Relaxed surfaces of AgHf3Ba16O24 (P-1)

Miller indices refer to the conventional cell with roughly a = 10.5 Å, b = 10.5 Å, c = 10.4 Å, alpha = 59.3°, beta = 59.6°, gamma = 59.1°. A slab's termination, or an adsorbate's site, needn't be the most stable one. Unless it was free, the lattice is the bulk crystal's, which may come from another functional.

A (100) slab (2 Ag, 32 Ba, 6 Hf and 48 O atoms), relaxed in r2SCAN with the first 50 atoms held:
88
Lattice="10.413 0 0 -5.0751 9.0413 0 0 0 33.524" pbc="T T F"
O 3.452 2.804 12.194
Ba -2.52 4.559 12.153
O 1.274 7.477 12.164
Ba -4.364 7.865 12.191
O -1.68 7.025 12.612
O 6.395 2.51 12.797
Ba 0.785 2.655 13.186
Ba 4.511 0.453 13.321
Hf 0.11 6.075 13.253
O 9.314 0.598 13.71
O 1.901 5.125 13.895
O 1.844 0.304 14.312
Ba 4.584 4.285 14.316
O -1.053 4.672 14.343
Ba 2.741 7.591 14.354
O 5.278 7.078 14.808
O 0.196 7.319 14.956
Ba 7.827 2.39 15.27
Hf 0.048 0.079 15.406
Ba -2.453 6.804 15.492
O 5.179 1.685 15.575
O 0.162 2.11 15.993
O 6.37 4.513 16.408
Ba 0.789 4.855 16.447
Ba 2.735 1.607 16.451
O 3.587 8.878 16.513
O 3.527 4.057 16.945
O -3.892 8.592 17.116
Ba 0.881 8.752 17.385
Ag 5.296 3.108 17.507
Ba 4.635 6.506 17.629
O -1.005 6.666 17.898
O 7.065 2.159 18.069
O 1.929 6.379 18.502
Ba -0.61 1.361 18.567
O 4.222 1.703 18.607
Ba -2.556 4.609 18.563
O 0.016 4.106 19.021
O 5.413 4.531 19.439
Ba -2.444 8.454 19.523
Hf 0.131 6.137 19.608
Ba 2.765 3.826 19.745
O 5.32 7.939 20.059
O 0.238 8.18 20.206
O 1.232 1.544 20.671
Ba 6.007 1.932 20.698
O -1.665 5.912 20.702
Ba 2.776 7.667 20.66
O 8.691 1.092 21.12
O 1.278 5.618 21.305
O 0.421 1.604 8.058
Ag 10.118 0.038 9.132
Ba 5.746 5.772 9.133
Ba -0.826 3.323 9.249
O 4.063 3.718 9.524
Ba 2.519 1.501 9.552
O -3.017 7.747 9.788
O 7.11 3.275 10.039
O 4.088 7.524 10.147
Ba -0.61 7.46 10.232
O 5.038 0.94 10.594
O 0 1.536 10.854
Hf 5.207 2.949 11.03
Ba 2.78 5.376 11.14
Ba 7.747 0.623 11.275
O 0.047 4.922 11.416
O 5.398 5.099 11.719
Ba 6.13 5.778 21.646
Hf 0.122 0.245 21.697
Ba -0.659 3.655 21.964
O 4.05 3.794 22.391
O -3.283 8.203 22.379
O 7.136 3.444 22.491
Ba -0.734 7.402 22.779
O 4.093 7.682 22.945
O 5.396 1.275 23.293
Ba 2.814 1.556 23.43
O 0.108 1.266 23.478
Ba 2.493 5.475 23.695
Ba 7.923 0.958 23.861
Hf 5.737 3.367 24
O -0.137 5.265 24.041
O 6.132 5.364 24.338
O 3.758 3.512 24.69
Ba 5.956 7.805 24.696
O -2.115 7.696 25.259
O 7.052 2.814 25.355
Ba -2.003 4.951 25.596
